Relaxed structures from a DFT study of monolayer SnSe2 on a polar monolayer of CuInP2Se6; √3×√3 on 1×1 cells, rotated by 30°, the polar layer strained to fit

They can include metastable forms, forms that only their symmetry keeps from distorting, and reference structures, such as a clean host or a free molecule. Many lattices were held, and may come from another functional.

A free-standing sheet (2 Se and 1 Sn atoms), relaxed in r2SCAN+rVV10 with the lattice free:
3
Lattice="3.3045 -1.9078 0 3.3045 1.9078 0 0 0 18" pbc="T T F"
Se 0 0 7.42
Sn 2.203 0 9
Se 4.406 0 10.58

A free-standing sheet (2 Se and 1 Sn atoms), relaxed in rev-vdW-DF2 with the lattice free:
3
Lattice="3.3242 -1.9192 0 3.3242 1.9192 0 0 0 18" pbc="T T F"
Se 0 0 7.396
Sn 2.216 0 9
Se 4.432 0 10.604

A free-standing sheet (1 Cu, 1 In, 2 P and 6 Se atoms), relaxed in rev-vdW-DF2:
10
Lattice="5.7576 -3.3242 0 5.7576 3.3242 0 0 0 18" pbc="T T F"
Se 5.672 -1.188 7.245
Se 1.893 -0.994 7.245
Se 3.95 2.182 7.245
P 0 0 7.821
In 7.677 0 8.73
P 0 0 10.085
Cu 3.838 0 10.326
Se 7.572 -2.126 10.741
Se 9.571 0.973 10.741
Se 5.888 1.154 10.741

A free-standing sheet (1 Cu, 1 In, 2 P, 12 Se and 3 Sn atoms), loosely relaxed in rev-vdW-DF2:
19
Lattice="5.7576 -3.3242 0 5.7576 3.3242 0 0 0 24" pbc="T T F"
Se 5.873 -1.149 6.755
Se 9.574 -0.988 6.755
Se 7.584 2.137 6.755
P 7.677 0 7.328
In 3.838 0 8.232
P 7.677 0 9.594
Cu 0 0 9.867
Se 3.729 -2.119 10.253
Se 5.728 0.965 10.253
Se 2.058 1.154 10.253
Se 7.671 -2.217 14.033
Se 5.76 1.113 14.033
Se 9.6 1.104 14.033
Sn 0 0 15.647
Sn 3.838 0 15.637
Sn 7.677 0 15.644
Se 1.923 -1.108 17.249
Se 5.756 -1.104 17.249
Se 3.836 2.212 17.249

A free-standing sheet (1 Cu, 1 In, 2 P, 12 Se and 3 Sn atoms), loosely relaxed in rev-vdW-DF2:
19
Lattice="5.7576 -3.3242 0 5.7576 3.3242 0 0 0 24" pbc="T T F"
Se 5.873 -1.148 7.099
Se 9.573 -0.988 7.099
Se 7.585 2.136 7.099
P 7.677 0 7.674
In 3.838 0 8.577
P 7.677 0 9.94
Cu 0 0 10.192
Se 3.738 -2.122 10.596
Se 5.726 0.974 10.596
Se 2.051 1.148 10.596
Se 1.914 -1.103 13.688
Se 5.756 -1.115 13.688
Se 3.846 2.218 13.688
Sn 3.843 -2.217 15.299
Sn 1.916 1.105 15.299
Sn 5.756 1.113 15.299
Se 0 0 16.912
Se 3.838 0 16.899
Se 7.677 0 16.892

A free-standing sheet (1 Cu, 1 In, 2 P, 12 Se and 3 Sn atoms), loosely relaxed in rev-vdW-DF2:
19
Lattice="5.7576 -3.3242 0 5.7576 3.3242 0 0 0 24" pbc="T T F"
Se 5.88 -1.157 7.092
Se 9.577 -0.978 7.092
Se 7.573 2.135 7.092
P 7.677 0 7.668
In 3.838 0 8.549
P 7.677 0 9.934
Cu 0 0 10.394
Se 3.714 -2.096 10.598
Se 5.715 0.94 10.598
Se 2.086 1.156 10.598
Se 0 0 13.66
Se 3.838 0 13.675
Se 7.677 0 13.679
Sn 1.922 -1.107 15.281
Sn 5.756 -1.106 15.281
Sn 3.838 2.213 15.281
Se 3.843 -2.219 16.885
Se 1.915 1.106 16.885
Se 5.758 1.113 16.885

A free-standing sheet (1 Cu, 1 In, 2 P, 12 Se and 3 Sn atoms), loosely relaxed in rev-vdW-DF2:
19
Lattice="5.7576 -3.3242 0 5.7576 3.3242 0 0 0 24" pbc="T T F"
Se 5.879 -1.158 7.061
Se 9.579 -0.978 7.061
Se 7.573 2.136 7.061
P 7.677 0 7.633
In 3.838 0 8.525
P 7.677 0 9.9
Cu 0 0 10.27
Se 3.719 -2.102 10.56
Se 5.718 0.948 10.56
Se 2.078 1.154 10.56
Se 0 0 13.711
Se 3.838 0 13.721
Se 7.677 0 13.727
Sn 3.837 -2.215 15.328
Sn 1.921 1.109 15.328
Sn 5.757 1.106 15.328
Se 1.916 -1.106 16.931
Se 5.758 -1.112 16.931
Se 3.842 2.218 16.931

A free-standing sheet (1 Cu, 1 In, 2 P, 12 Se and 3 Sn atoms), loosely relaxed in rev-vdW-DF2:
19
Lattice="5.7576 -3.3242 0 5.7576 3.3242 0 0 0 24" pbc="T T F"
Se 5.873 -1.149 6.758
Se 9.574 -0.988 6.758
Se 7.584 2.137 6.758
P 7.677 0 7.331
In 3.838 0 8.235
P 7.677 0 9.596
Cu 0 0 9.874
Se 3.729 -2.119 10.256
Se 5.729 0.965 10.256
Se 2.058 1.155 10.256
Se 3.841 -2.217 14.029
Se 1.917 1.107 14.029
Se 5.757 1.11 14.029
Sn 1.918 -1.107 15.639
Sn 5.757 -1.11 15.639
Sn 3.84 2.217 15.639
Se 0 0 17.249
Se 3.838 0 17.243
Se 7.677 0 17.242

A free-standing sheet (1 Cu, 1 In, 2 P, 12 Se and 3 Sn atoms), relaxed in r2SCAN+rVV10:
19
Lattice="5.7235 -3.3045 0 5.7235 3.3045 0 0 0 24" pbc="T T F"
Se 5.83 -1.098 7.095
Se 9.483 -1.011 7.095
Se 7.581 2.109 7.095
P 7.631 0 7.671
In 3.816 0 8.586
P 7.631 0 9.917
Cu 0 0 10.175
Se 3.707 -2.129 10.563
Se 5.714 0.971 10.563
Se 2.026 1.159 10.563
Se 1.898 -1.089 13.745
Se 5.718 -1.116 13.745
Se 3.831 2.205 13.745
Sn 0 0 15.342
Sn 3.816 0 15.326
Sn 7.631 0 15.314
Se 7.638 -2.194 16.907
Se 5.727 1.091 16.907
Se 9.528 1.103 16.907

A free-standing sheet (1 Cu, 1 In, 2 P, 12 Se and 3 Sn atoms), loosely relaxed in rev-vdW-DF2:
19
Lattice="5.7576 -3.3242 0 5.7576 3.3242 0 0 0 24" pbc="T T F"
Se 3.968 -2.17 6.745
Se 1.894 0.973 6.745
Se 5.653 1.197 6.745
Cu 7.677 0 7.163
P 3.838 0 7.401
In 0 0 8.756
P 3.838 0 9.666
Se 2.03 -1.141 10.247
Se 5.731 -0.995 10.247
Se 3.754 2.136 10.247
Se 5.759 -1.108 14.045
Se 9.595 -1.107 14.045
Se 7.676 2.215 14.045
Sn 7.676 -2.214 15.654
Sn 5.759 1.108 15.654
Sn 9.595 1.107 15.654
Se 0 0 17.259
Se 3.838 0 17.257
Se 7.677 0 17.263

A free-standing sheet (1 Cu, 1 In, 2 P, 12 Se and 3 Sn atoms), loosely relaxed in rev-vdW-DF2:
19
Lattice="5.7576 -3.3242 0 5.7576 3.3242 0 0 0 24" pbc="T T F"
Se 3.969 -2.171 7.057
Se 1.893 0.972 7.057
Se 5.653 1.199 7.057
Cu 7.677 0 7.471
P 3.838 0 7.709
In 0 0 9.073
P 3.838 0 9.975
Se 2.032 -1.151 10.554
Se 5.738 -0.989 10.554
Se 3.745 2.139 10.554
Se 0 0 13.725
Se 3.838 0 13.745
Se 7.677 0 13.728
Sn 1.916 -1.107 15.34
Sn 5.758 -1.111 15.34
Sn 3.841 2.218 15.34
Se 7.677 -2.213 16.943
Se 5.76 1.107 16.943
Se 9.594 1.107 16.943

A free-standing sheet (1 Cu, 1 In, 2 P, 12 Se and 3 Sn atoms), loosely relaxed in rev-vdW-DF2:
19
Lattice="5.7576 -3.3242 0 5.7576 3.3242 0 0 0 24" pbc="T T F"
Se 3.968 -2.17 6.743
Se 1.894 0.973 6.743
Se 5.653 1.197 6.743
Cu 7.677 0 7.161
P 3.838 0 7.4
In 0 0 8.755
P 3.838 0 9.665
Se 2.03 -1.141 10.245
Se 5.731 -0.995 10.245
Se 3.754 2.136 10.245
Se 5.76 -1.107 14.046
Se 9.594 -1.106 14.046
Se 7.676 2.213 14.046
Sn 0 0 15.654
Sn 3.838 0 15.655
Sn 7.677 0 15.657
Se 3.84 -2.215 17.261
Se 1.919 1.106 17.261
Se 5.756 1.109 17.261

A free-standing sheet (1 Cu, 1 In, 2 P, 12 Se and 3 Sn atoms), loosely relaxed in rev-vdW-DF2:
19
Lattice="5.7576 -3.3242 0 5.7576 3.3242 0 0 0 24" pbc="T T F"
Se 3.968 -2.171 7.083
Se 1.893 0.973 7.083
Se 5.654 1.198 7.083
Cu 7.677 0 7.502
P 3.838 0 7.734
In 0 0 9.1
P 3.838 0 10
Se 2.034 -1.156 10.583
Se 5.742 -0.985 10.583
Se 3.74 2.141 10.583
Se 0 0 13.691
Se 3.838 0 13.717
Se 7.677 0 13.695
Sn 7.672 -2.217 15.309
Sn 5.76 1.113 15.309
Sn 9.599 1.104 15.309
Se 5.76 -1.106 16.914
Se 9.593 -1.107 16.914
Se 7.677 2.213 16.914

A free-standing sheet (1 Cu, 1 In, 2 P, 12 Se and 3 Sn atoms), loosely relaxed in rev-vdW-DF2:
19
Lattice="5.7576 -3.3242 0 5.7576 3.3242 0 0 0 24" pbc="T T F"
Se 3.969 -2.171 7.103
Se 1.893 0.972 7.103
Se 5.653 1.198 7.103
Cu 7.677 0 7.519
P 3.838 0 7.755
In 0 0 9.121
P 3.838 0 10.022
Se 2.035 -1.165 10.597
Se 5.749 -0.98 10.597
Se 3.732 2.144 10.597
Se 7.671 -2.211 13.686
Se 5.764 1.11 13.686
Se 9.595 1.101 13.686
Sn 5.763 -1.107 15.296
Sn 9.592 -1.104 15.296
Sn 7.676 2.211 15.296
Se 0 0 16.898
Se 3.838 0 16.888
Se 7.677 0 16.908

A free-standing sheet (1 Cu, 1 In, 2 P, 12 Se and 3 Sn atoms), relaxed in r2SCAN+rVV10:
19
Lattice="5.7235 -3.3045 0 5.7235 3.3045 0 0 0 24" pbc="T T F"
Se 3.929 -2.141 7.098
Se 1.904 0.972 7.098
Se 5.613 1.169 7.098
Cu 7.631 0 7.532
P 3.816 0 7.743
In 0 0 9.071
P 3.816 0 9.988
Se 2.017 -1.116 10.558
Se 5.682 -1 10.558
Se 3.748 2.116 10.558
Se 7.622 -2.193 13.748
Se 5.737 1.104 13.748
Se 9.535 1.089 13.748
Sn 0 0 15.333
Sn 3.816 0 15.316
Sn 7.631 0 15.341
Se 1.914 -1.094 16.91
Se 5.714 -1.1 16.91
Se 3.82 2.194 16.91

A free-standing sheet (1 Cu, 1 In, 2 P, 12 Se and 3 Sn atoms), relaxed in rev-vdW-DF2:
19
Lattice="5.7576 -3.3242 0 5.7576 3.3242 0 0 0 24" pbc="T T F"
Se 5.873 -1.147 7.124
Se 9.572 -0.989 7.124
Se 7.586 2.136 7.124
P 7.677 0 7.7
In 3.838 0 8.605
P 7.677 0 9.968
Cu 0 0 10.213
Se 3.74 -2.124 10.623
Se 5.727 0.976 10.623
Se 2.049 1.147 10.623
Se 1.905 -1.088 13.66
Se 5.747 -1.13 13.66
Se 3.863 2.218 13.66
Sn 7.677 0 15.246
Sn 0 0 15.292
Sn 3.838 0 15.268
Se 7.687 -2.201 16.872
Se 5.765 1.092 16.872
Se 9.578 1.11 16.872

A free-standing sheet (1 Cu, 1 In, 2 P, 12 Se and 3 Sn atoms), relaxed in rev-vdW-DF2:
19
Lattice="5.7576 -3.3242 0 5.7576 3.3242 0 0 0 24" pbc="T T F"
Se 3.969 -2.171 7.144
Se 1.892 0.972 7.144
Se 5.653 1.199 7.144
Cu 7.677 0 7.567
P 3.838 0 7.792
In 0 0 9.169
P 3.838 0 10.059
Se 2.041 -1.176 10.633
Se 5.756 -0.968 10.633
Se 3.719 2.144 10.633
Se 7.658 -2.199 13.641
Se 5.782 1.116 13.641
Se 9.591 1.083 13.641
Sn 3.838 0 15.222
Sn 0 0 15.26
Sn 7.677 0 15.269
Se 1.932 -1.094 16.854
Se 5.739 -1.103 16.854
Se 3.844 2.198 16.854

A free-standing sheet (2 Se and 1 Sn atoms), relaxed in optB86b-vdW with the lattice free:
3
Lattice="3.3177 -1.9155 0 3.3177 1.9155 0 0 0 18" pbc="T T F"
Se 0 0 7.396
Sn 2.212 0 9
Se 4.424 0 10.604

A free-standing sheet (1 Cu, 1 In, 2 P, 12 Se and 3 Sn atoms), relaxed in optB86b-vdW:
19
Lattice="5.7464 -3.3177 0 5.7464 3.3177 0 0 0 24" pbc="T T F"
Se 5.86 -1.151 7.126
Se 9.56 -0.985 7.126
Se 7.566 2.136 7.126
P 7.662 0 7.698
In 3.831 0 8.604
P 7.662 0 9.965
Cu 0 0 10.192
Se 3.734 -2.117 10.618
Se 5.713 0.975 10.618
Se 2.046 1.142 10.618
Se 1.901 -1.087 13.657
Se 5.737 -1.128 13.657
Se 3.855 2.214 13.657
Sn 7.662 0 15.245
Sn 0 0 15.289
Sn 3.831 0 15.265
Se 7.672 -2.198 16.871
Se 5.753 1.09 16.871
Se 9.56 1.108 16.871

A free-standing sheet (1 Cu, 1 In, 2 P, 12 Se and 3 Sn atoms), relaxed in optB86b-vdW:
19
Lattice="5.7464 -3.3177 0 5.7464 3.3177 0 0 0 24" pbc="T T F"
Se 3.961 -2.17 7.141
Se 1.887 0.972 7.141
Se 5.645 1.198 7.141
Cu 7.662 0 7.587
P 3.831 0 7.789
In 0 0 9.158
P 3.831 0 10.054
Se 9.456 -1.173 10.625
Se 5.749 -0.967 10.625
Se 7.781 2.14 10.625
Se 7.644 -2.197 13.644
Se 5.768 1.114 13.644
Se 9.573 1.083 13.644
Sn 3.831 0 15.227
Sn 0 0 15.262
Sn 7.662 0 15.269
Se 1.928 -1.094 16.857
Se 5.73 -1.101 16.857
Se 3.835 2.195 16.857
